Relaxed structures: Pnma GaO2H(100) on Fm-3m PbSe(100)

3 cells of GaO2H(100) on 2 of PbSe(100), with [001] along [011]; the film is strained by −2.4% and −3.0% in the plane and +2.4% along its normal. The learned potential PET-MAD placed the film on the substrate, for up to three pairs of terminations. DFT then relaxed up to 6 Å on each side of the interface, with the rest of the substrate held and the rest of the film rigid, and the same atoms of each slab alone.

The interface (24 Ga, 24 H, 48 O, 16 Pb and 16 Se atoms), relaxed in r2SCAN+rVV10:
128
Lattice="4.3452 0 0 0 8.6904 0 0 0 57.6" pbc="T T F"
Pb 2.167 2.171 7.293
Se 4.343 4.338 7.273
Pb 2.167 6.516 7.293
Se 4.343 8.683 7.273
Pb 4.342 0 10.171
Se 2.168 2.169 10.178
Pb 4.342 4.345 10.171
Se 2.168 6.514 10.178
Se 0 0 13.38
Pb 2.173 2.173 13.38
Se 0 4.345 13.38
Pb 2.173 6.518 13.38
Pb 0 0 16.452
Se 2.173 2.173 16.452
Pb 0 4.345 16.452
Se 2.173 6.518 16.452
Se 0 0 19.525
Pb 2.173 2.173 19.525
Se 0 4.345 19.525
Pb 2.173 6.518 19.525
Pb 0 0 22.597
Se 2.173 2.173 22.597
Pb 0 4.345 22.597
Se 2.173 6.518 22.597
Se 0.015 0.007 25.647
Se 0.016 4.344 25.715
Pb 2.189 6.523 25.746
Pb 2.187 2.173 25.752
Pb 0.017 0.006 28.586
Pb 0.026 4.351 28.642
Se 2.192 2.162 28.804
Se 2.199 6.54 28.754
O 0.081 0.263 31.323
O 0.094 3.197 31.335
O 0.114 6.05 31.335
H 3.494 6.064 31.512
H 3.475 0.272 31.606
H 3.482 3.175 31.572
Ga 0.979 1.731 32.254
Ga 0.963 4.623 32.336
Ga 0.974 7.503 32.287
O 2.165 0.272 32.697
O 2.162 3.175 32.727
O 2.16 6.064 32.743
O 4.307 1.72 33.879
O 4.3 4.618 33.93
O 4.303 7.519 33.896
Ga 3.162 0.276 34.364
Ga 3.161 3.165 34.378
Ga 3.158 6.072 34.384
H 1.145 1.718 34.872
H 1.137 4.619 34.919
H 1.141 7.522 34.893
O 2.084 1.717 35.247
O 2.082 4.616 35.269
O 2.083 7.524 35.257
O 3.879 0.273 36.354
O 3.879 3.169 36.354
O 3.879 6.066 36.354
H 0.463 0.29 36.755
H 0.463 3.187 36.755
H 0.463 6.084 36.755
Ga 2.786 1.72 37.222
Ga 2.786 4.617 37.222
Ga 2.786 7.513 37.222
O 1.661 0.268 37.744
O 1.661 3.164 37.744
O 1.661 6.061 37.744
O 3.833 1.715 38.854
O 3.833 4.612 38.854
O 3.833 7.508 38.854
Ga 0.613 0.27 39.375
Ga 0.613 3.166 39.375
Ga 0.613 6.063 39.375
H 2.649 1.737 39.843
H 2.649 4.634 39.843
H 2.649 7.531 39.843
O 1.718 1.719 40.239
O 1.718 4.615 40.239
O 1.718 7.512 40.239
O 4.278 0.256 41.345
O 4.278 3.153 41.345
O 4.278 6.049 41.345
H 3.35 0.238 41.749
H 3.35 3.134 41.749
H 3.35 6.031 41.749
Ga 1.021 1.705 42.215
Ga 1.021 4.602 42.215
Ga 1.021 7.498 42.215
O 2.137 0.259 42.748
O 2.137 3.156 42.748
O 2.137 6.053 42.748
O 4.322 1.711 43.849
O 4.322 4.608 43.849
O 4.322 7.505 43.849
Ga 3.197 0.26 44.373
Ga 3.197 3.156 44.373
Ga 3.197 6.053 44.373
H 1.171 1.69 44.847
H 1.171 4.587 44.847
H 1.171 7.484 44.847
O 2.101 1.71 45.245
O 2.101 4.607 45.245
O 2.101 7.503 45.245
O 3.897 0.255 46.342
O 3.897 3.152 46.342
O 3.897 6.049 46.342
H 0.493 0.255 46.711
H 0.493 3.152 46.711
H 0.493 6.049 46.711
Ga 2.819 1.704 47.219
Ga 2.819 4.601 47.219
Ga 2.819 7.497 47.219
O 1.671 0.256 47.687
O 1.671 3.152 47.687
O 1.671 6.049 47.687
O 3.796 1.705 48.883
O 3.796 4.601 48.883
O 3.796 7.498 48.883
Ga 0.657 0.256 49.287
Ga 0.657 3.153 49.287
Ga 0.657 6.049 49.287
H 2.436 1.705 50.082
H 2.436 4.602 50.082
H 2.436 7.499 50.082
O 1.478 1.704 50.296
O 1.478 4.601 50.296
O 1.478 7.497 50.296

The strained slab of Pnma GaO2H(100) alone (24 Ga, 24 H and 48 O atoms), relaxed in r2SCAN+rVV10:
96
Lattice="4.3452 0 0 0 8.6904 0 0 0 32" pbc="T T F"
O 0.156 0.278 6.502
O 0.155 3.174 6.503
O 0.155 6.071 6.503
H 3.542 0.277 6.703
H 3.542 3.174 6.704
H 3.542 6.071 6.704
Ga 0.975 1.726 7.508
Ga 0.975 4.623 7.508
Ga 0.975 7.519 7.508
O 2.18 0.277 7.923
O 2.18 3.174 7.923
O 2.18 6.071 7.923
O 4.31 1.726 9.109
O 4.31 4.622 9.109
O 4.31 7.519 9.109
Ga 3.164 0.277 9.578
Ga 3.164 3.174 9.579
Ga 3.164 6.071 9.578
H 1.146 1.726 10.102
H 1.146 4.623 10.102
H 1.146 7.519 10.102
O 2.089 1.725 10.461
O 2.089 4.622 10.461
O 2.089 7.518 10.461
O 3.883 0.274 11.558
O 3.883 3.171 11.558
O 3.883 6.068 11.558
H 0.467 0.292 11.959
H 0.467 3.189 11.959
H 0.467 6.086 11.959
Ga 2.79 1.722 12.426
Ga 2.79 4.619 12.426
Ga 2.79 7.515 12.426
O 1.665 0.27 12.948
O 1.665 3.166 12.948
O 1.665 6.063 12.948
O 3.837 1.717 14.058
O 3.837 4.614 14.058
O 3.837 7.51 14.058
Ga 0.617 0.272 14.579
Ga 0.617 3.168 14.579
Ga 0.617 6.065 14.579
H 2.653 1.739 15.047
H 2.653 4.636 15.047
H 2.653 7.533 15.047
O 1.722 1.72 15.443
O 1.722 4.617 15.443
O 1.722 7.514 15.443
O 4.282 0.258 16.549
O 4.282 3.155 16.549
O 4.282 6.051 16.549
H 3.354 0.24 16.953
H 3.354 3.136 16.953
H 3.354 6.033 16.953
Ga 1.025 1.707 17.419
Ga 1.025 4.604 17.419
Ga 1.025 7.5 17.419
O 2.141 0.261 17.952
O 2.141 3.158 17.952
O 2.141 6.055 17.952
O 4.326 1.713 19.052
O 4.326 4.61 19.052
O 4.326 7.507 19.052
Ga 3.201 0.261 19.577
Ga 3.201 3.158 19.577
Ga 3.201 6.055 19.577
H 1.175 1.692 20.051
H 1.175 4.589 20.051
H 1.175 7.485 20.051
O 2.105 1.712 20.449
O 2.105 4.609 20.449
O 2.105 7.505 20.449
O 3.901 0.257 21.546
O 3.901 3.154 21.546
O 3.901 6.051 21.546
H 0.497 0.257 21.915
H 0.497 3.154 21.915
H 0.497 6.051 21.915
Ga 2.823 1.706 22.423
Ga 2.823 4.602 22.423
Ga 2.823 7.499 22.423
O 1.675 0.258 22.891
O 1.675 3.154 22.891
O 1.675 6.051 22.891
O 3.8 1.706 24.087
O 3.8 4.603 24.087
O 3.8 7.5 24.087
Ga 0.661 0.258 24.491
Ga 0.661 3.155 24.491
Ga 0.661 6.051 24.491
H 2.44 1.707 25.286
H 2.44 4.604 25.286
H 2.44 7.5 25.286
O 1.482 1.706 25.5
O 1.482 4.603 25.5
O 1.482 7.499 25.5
